Relaxed surfaces of Zr16Te31 (P3m1)

Miller indices refer to the conventional cell with roughly a = 15.9 Å, c = 6.9 Å. A slab's termination, or an adsorbate's site, needn't be the most stable one. Unless it was free, the lattice is the bulk crystal's, which may come from another functional.

A (0001) slab (62 Te and 32 Zr atoms), relaxed in r2SCAN with the first 47 atoms held:
94
Lattice="16.1059 0 0 -8.053 13.9481 0 0 0 25.6641" pbc="T T F"
Te 8.053 0.027 6.251
Te -1.957 3.457 6.347
Te 1.957 3.457 6.347
Te 6.028 3.48 6.303
Te 10.078 3.48 6.303
Te 0 6.975 6.283
Te 4.05 6.961 6.251
Te 8.053 6.988 6.303
Te 12.056 6.961 6.251
Te -6.038 10.525 6.347
Te -2.013 10.461 6.283
Te 2.013 10.461 6.283
Te 6.038 10.525 6.347
Te -4.081 13.914 6.347
Te 4.081 13.914 6.347
Zr -2.062 5.877 8.031
Zr 2.062 5.877 8.031
Zr -3.995 9.224 8.031
Zr 3.995 9.224 8.031
Zr 0 9.299 8.016
Zr -1.932 12.796 8.031
Zr 1.932 12.796 8.031
Zr 4.035 2.329 8.085
Zr 8.053 2.346 8.072
Zr 12.071 2.329 8.085
Zr 6.059 5.801 8.072
Zr 10.047 5.801 8.072
Zr 8.053 9.289 8.085
Zr 0 2.671 8.275
Zr -5.74 12.613 8.275
Zr 5.74 12.613 8.275
Te 1.954 1.128 9.75
Te 14.152 1.128 9.75
Te 6.049 1.157 9.822
Te 10.057 1.157 9.822
Te 8.053 4.649 9.842
Te 4.026 4.66 9.822
Te 12.08 4.66 9.822
Te -2.004 8.142 9.829
Te 2.004 8.142 9.829
Te 6.03 8.131 9.822
Te 10.076 8.131 9.822
Te 0 11.613 9.829
Te 8.053 11.692 9.75
Te 0 4.828 9.932
Te -3.872 11.534 9.932
Te 3.872 11.534 9.932
Te 8.053 0.024 13.227
Te 4.047 6.962 13.227
Te 12.059 6.962 13.227
Te -1.951 3.454 13.338
Te 1.951 3.454 13.338
Te 6.025 3.478 13.278
Te 10.081 3.478 13.278
Te 0 6.978 13.269
Te 8.053 6.992 13.278
Te -6.037 10.532 13.338
Te -2.01 10.459 13.269
Te 2.01 10.459 13.269
Te 6.037 10.532 13.338
Te -4.087 13.911 13.338
Te 4.087 13.911 13.338
Zr 8.053 2.346 15.04
Zr 6.058 5.801 15.04
Zr 10.048 5.801 15.04
Zr -2.066 5.878 15.007
Zr 2.066 5.878 15.007
Zr -3.995 9.22 15.007
Zr 3.995 9.22 15.007
Zr 0 9.299 14.998
Zr -1.929 12.798 15.007
Zr 1.929 12.798 15.007
Zr 4.035 2.33 15.067
Zr 12.071 2.33 15.067
Zr 8.053 9.289 15.067
Zr 0 2.683 15.285
Zr -5.73 12.607 15.285
Zr 5.73 12.607 15.285
Te 1.957 1.13 16.741
Te 14.149 1.13 16.741
Te 8.053 11.689 16.741
Te 6.054 1.157 16.8
Te 10.052 1.157 16.8
Te 8.053 4.649 16.813
Te 4.029 4.664 16.8
Te 12.077 4.664 16.8
Te -2.003 8.142 16.807
Te 2.003 8.142 16.807
Te 6.028 8.127 16.8
Te 10.078 8.127 16.8
Te 0 11.611 16.807
Te 0 4.855 16.926
Te -3.848 11.521 16.926
Te 3.848 11.521 16.926

A (0001) slab with H added as an adsorbate (1 H, 62 Te and 32 Zr atoms), relaxed in r2SCAN with the first 47 atoms held:
95
Lattice="16.1059 0 0 -8.053 13.9481 0 0 0 25.6641" pbc="T T F"
Te 0 4.847 6.241
Te -3.855 11.525 6.241
Te 3.855 11.525 6.241
Te 8.053 4.649 6.343
Te 1.952 1.127 6.438
Te 14.154 1.127 6.438
Te 6.05 1.156 6.362
Te 10.056 1.156 6.362
Te 4.027 4.662 6.362
Te 12.079 4.662 6.362
Te -2.004 8.142 6.353
Te 2.004 8.142 6.353
Te 6.029 8.13 6.362
Te 10.077 8.13 6.362
Te 0 11.613 6.353
Te 8.053 11.695 6.438
Zr 0 2.685 7.897
Zr -5.728 12.606 7.897
Zr 5.728 12.606 7.897
Zr 4.035 2.33 8.099
Zr 8.053 2.346 8.117
Zr 12.071 2.33 8.099
Zr 6.058 5.801 8.117
Zr 10.048 5.801 8.117
Zr 8.053 9.289 8.099
Zr -2.066 5.878 8.155
Zr 2.066 5.878 8.155
Zr -3.995 9.22 8.155
Zr 3.995 9.22 8.155
Zr 0 9.299 8.16
Zr -1.929 12.798 8.155
Zr 1.929 12.798 8.155
Te -1.959 3.458 9.837
Te 1.959 3.458 9.837
Te -6.038 10.522 9.837
Te 6.038 10.522 9.837
Te -4.079 13.916 9.837
Te 4.079 13.916 9.837
Te 8.053 0.023 9.932
Te 6.028 3.481 9.881
Te 10.077 3.481 9.881
Te 0 6.979 9.892
Te 4.047 6.962 9.932
Te 8.053 6.987 9.881
Te 12.059 6.962 9.932
Te -2.009 10.458 9.892
Te 2.009 10.458 9.892
Te 2.045 1.184 13.217
Te 14.057 1.185 13.215
Te 8.052 11.586 13.216
Te 6.049 1.147 13.338
Te 10.055 1.148 13.337
Te -0.002 4.638 13.321
Te 4.015 4.67 13.338
Te 8.052 4.652 13.335
Te 12.088 4.67 13.338
Te 6.018 8.14 13.338
Te 10.086 8.139 13.338
Te -4.039 11.633 13.321
Te 4.037 11.633 13.319
Te -2.011 8.141 13.379
Te 2.008 8.141 13.379
Te -0.002 11.622 13.379
Zr -0.002 2.297 14.94
Zr -6.065 12.802 14.939
Zr 6.065 12.804 14.937
Zr 4.017 2.323 15.054
Zr 8.052 2.333 15.099
Zr 12.088 2.322 15.053
Zr -2.024 5.805 15.131
Zr 2.022 5.806 15.131
Zr 6.045 5.811 15.099
Zr 10.059 5.811 15.099
Zr -4.04 9.296 15.132
Zr 4.037 9.298 15.13
Zr 8.052 9.313 15.054
Zr -2.017 12.801 15.132
Zr 2.015 12.801 15.13
Zr -0.002 9.301 15.154
H 16.101 0.001 15.48
Te -1.94 3.387 16.808
Te 1.937 3.386 16.808
Te 6.014 3.476 16.842
Te 10.089 3.476 16.843
Te 8.051 7.005 16.843
Te -6.092 10.58 16.809
Te 6.09 10.581 16.807
Te -4.154 13.937 16.808
Te 4.153 13.937 16.807
Te 8.052 0.009 16.881
Te -0.001 6.952 16.889
Te 4.03 6.974 16.88
Te 12.073 6.974 16.881
Te -2.035 10.476 16.889
Te 2.033 10.476 16.889

A (0001) slab with N added as an adsorbate (1 N, 62 Te and 32 Zr atoms), relaxed in r2SCAN with the first 47 atoms held:
95
Lattice="16.1059 0 0 -8.053 13.9481 0 0 0 25.6641" pbc="T T F"
Te 0 4.847 6.241
Te -3.855 11.525 6.241
Te 3.855 11.525 6.241
Te 8.053 4.649 6.343
Te 1.952 1.127 6.438
Te 14.154 1.127 6.438
Te 6.05 1.156 6.362
Te 10.056 1.156 6.362
Te 4.027 4.662 6.362
Te 12.079 4.662 6.362
Te -2.004 8.142 6.353
Te 2.004 8.142 6.353
Te 6.029 8.13 6.362
Te 10.077 8.13 6.362
Te 0 11.613 6.353
Te 8.053 11.695 6.438
Zr 0 2.685 7.897
Zr -5.728 12.606 7.897
Zr 5.728 12.606 7.897
Zr 4.035 2.33 8.099
Zr 8.053 2.346 8.117
Zr 12.071 2.33 8.099
Zr 6.058 5.801 8.117
Zr 10.048 5.801 8.117
Zr 8.053 9.289 8.099
Zr -2.066 5.878 8.155
Zr 2.066 5.878 8.155
Zr -3.995 9.22 8.155
Zr 3.995 9.22 8.155
Zr 0 9.299 8.16
Zr -1.929 12.798 8.155
Zr 1.929 12.798 8.155
Te -1.959 3.458 9.837
Te 1.959 3.458 9.837
Te -6.038 10.522 9.837
Te 6.038 10.522 9.837
Te -4.079 13.916 9.837
Te 4.079 13.916 9.837
Te 8.053 0.023 9.932
Te 6.028 3.481 9.881
Te 10.077 3.481 9.881
Te 0 6.979 9.892
Te 4.047 6.962 9.932
Te 8.053 6.987 9.881
Te 12.059 6.962 9.932
Te -2.009 10.458 9.892
Te 2.009 10.458 9.892
Te 2.087 1.205 13.213
Te 14.019 1.205 13.213
Te 8.053 11.538 13.213
Te 6.045 1.16 13.348
Te 10.061 1.16 13.348
Te 4.027 4.655 13.348
Te 12.079 4.655 13.348
Te 6.035 8.133 13.348
Te 10.071 8.133 13.348
Te 0 4.581 13.358
Te 8.053 4.649 13.366
Te -2.018 8.133 13.356
Te 2.018 8.133 13.356
Te 0 11.629 13.356
Te -4.086 11.658 13.358
Te 4.086 11.658 13.358
Zr 0 1.987 15.089
Zr 4.006 2.313 15.101
Zr 8.053 2.309 15.123
Zr 12.1 2.313 15.101
Zr -1.984 5.773 15.092
Zr 1.984 5.773 15.092
Zr 6.026 5.82 15.123
Zr 10.08 5.82 15.123
Zr -4.045 9.344 15.092
Zr 0 9.299 15.089
Zr 4.045 9.344 15.092
Zr 8.053 9.322 15.101
Zr -2.061 12.779 15.092
Zr 2.061 12.779 15.092
Zr -6.332 12.955 15.089
Zr 6.332 12.955 15.089
N 0 0 15.646
Te -1.95 3.406 16.82
Te 1.95 3.406 16.82
Te -4.007 6.986 16.847
Te 4.007 6.986 16.847
Te -6.079 10.557 16.82
Te 6.079 10.557 16.82
Te -4.129 13.934 16.82
Te 0 13.925 16.847
Te 4.129 13.934 16.82
Te 6.024 3.478 16.86
Te 10.082 3.478 16.86
Te 0 6.964 16.862
Te 8.053 6.992 16.86
Te -2.022 10.466 16.862
Te 2.022 10.466 16.862

A (0001) slab (62 Te and 32 Zr atoms), relaxed in r2SCAN with the first 47 atoms held:
94
Lattice="16.1059 0 0 -8.053 13.9481 0 0 0 25.6641" pbc="T T F"
Te 0 4.847 6.241
Te -3.855 11.525 6.241
Te 3.855 11.525 6.241
Te 8.053 4.649 6.343
Te 1.952 1.127 6.438
Te 14.154 1.127 6.438
Te 6.05 1.156 6.362
Te 10.056 1.156 6.362
Te 4.027 4.662 6.362
Te 12.079 4.662 6.362
Te -2.004 8.142 6.353
Te 2.004 8.142 6.353
Te 6.029 8.13 6.362
Te 10.077 8.13 6.362
Te 0 11.613 6.353
Te 8.053 11.695 6.438
Zr 0 2.685 7.897
Zr -5.728 12.606 7.897
Zr 5.728 12.606 7.897
Zr 4.035 2.33 8.099
Zr 8.053 2.346 8.117
Zr 12.071 2.33 8.099
Zr 6.058 5.801 8.117
Zr 10.048 5.801 8.117
Zr 8.053 9.289 8.099
Zr -2.066 5.878 8.155
Zr 2.066 5.878 8.155
Zr -3.995 9.22 8.155
Zr 3.995 9.22 8.155
Zr 0 9.299 8.16
Zr -1.929 12.798 8.155
Zr 1.929 12.798 8.155
Te -1.959 3.458 9.837
Te 1.959 3.458 9.837
Te -6.038 10.522 9.837
Te 6.038 10.522 9.837
Te -4.079 13.916 9.837
Te 4.079 13.916 9.837
Te 8.053 0.023 9.932
Te 6.028 3.481 9.881
Te 10.077 3.481 9.881
Te 0 6.979 9.892
Te 4.047 6.962 9.932
Te 8.053 6.987 9.881
Te 12.059 6.962 9.932
Te -2.009 10.458 9.892
Te 2.009 10.458 9.892
Te 0 4.84 13.243
Te -3.861 11.528 13.243
Te 3.861 11.528 13.243
Te 6.05 1.148 13.346
Te 10.056 1.148 13.346
Te 8.053 4.649 13.32
Te 4.019 4.666 13.346
Te 12.087 4.666 13.346
Te 6.022 8.134 13.346
Te 10.084 8.134 13.346
Te 1.956 1.13 13.401
Te 14.149 1.13 13.401
Te -1.997 8.146 13.363
Te 1.997 8.146 13.363
Te 0 11.605 13.363
Te 8.053 11.689 13.401
Zr 0 2.667 14.879
Zr -5.743 12.615 14.879
Zr 5.743 12.615 14.879
Zr 4.039 2.332 15.072
Zr 8.053 2.348 15.091
Zr 12.067 2.332 15.072
Zr 6.06 5.8 15.091
Zr 10.046 5.8 15.091
Zr 8.053 9.285 15.072
Zr -2.064 5.875 15.152
Zr 2.064 5.875 15.152
Zr -3.997 9.223 15.152
Zr 3.997 9.223 15.152
Zr 0 9.299 15.185
Zr -1.933 12.798 15.152
Zr 1.933 12.798 15.152
Te -1.953 3.446 16.813
Te 1.953 3.446 16.813
Te -6.045 10.534 16.813
Te 6.045 10.534 16.813
Te -4.092 13.916 16.813
Te 4.092 13.916 16.813
Te 8.053 0.032 16.924
Te 6.027 3.48 16.859
Te 10.079 3.48 16.859
Te 0 6.967 16.905
Te 4.054 6.958 16.924
Te 8.053 6.989 16.859
Te 12.052 6.958 16.924
Te -2.02 10.465 16.905
Te 2.02 10.465 16.905
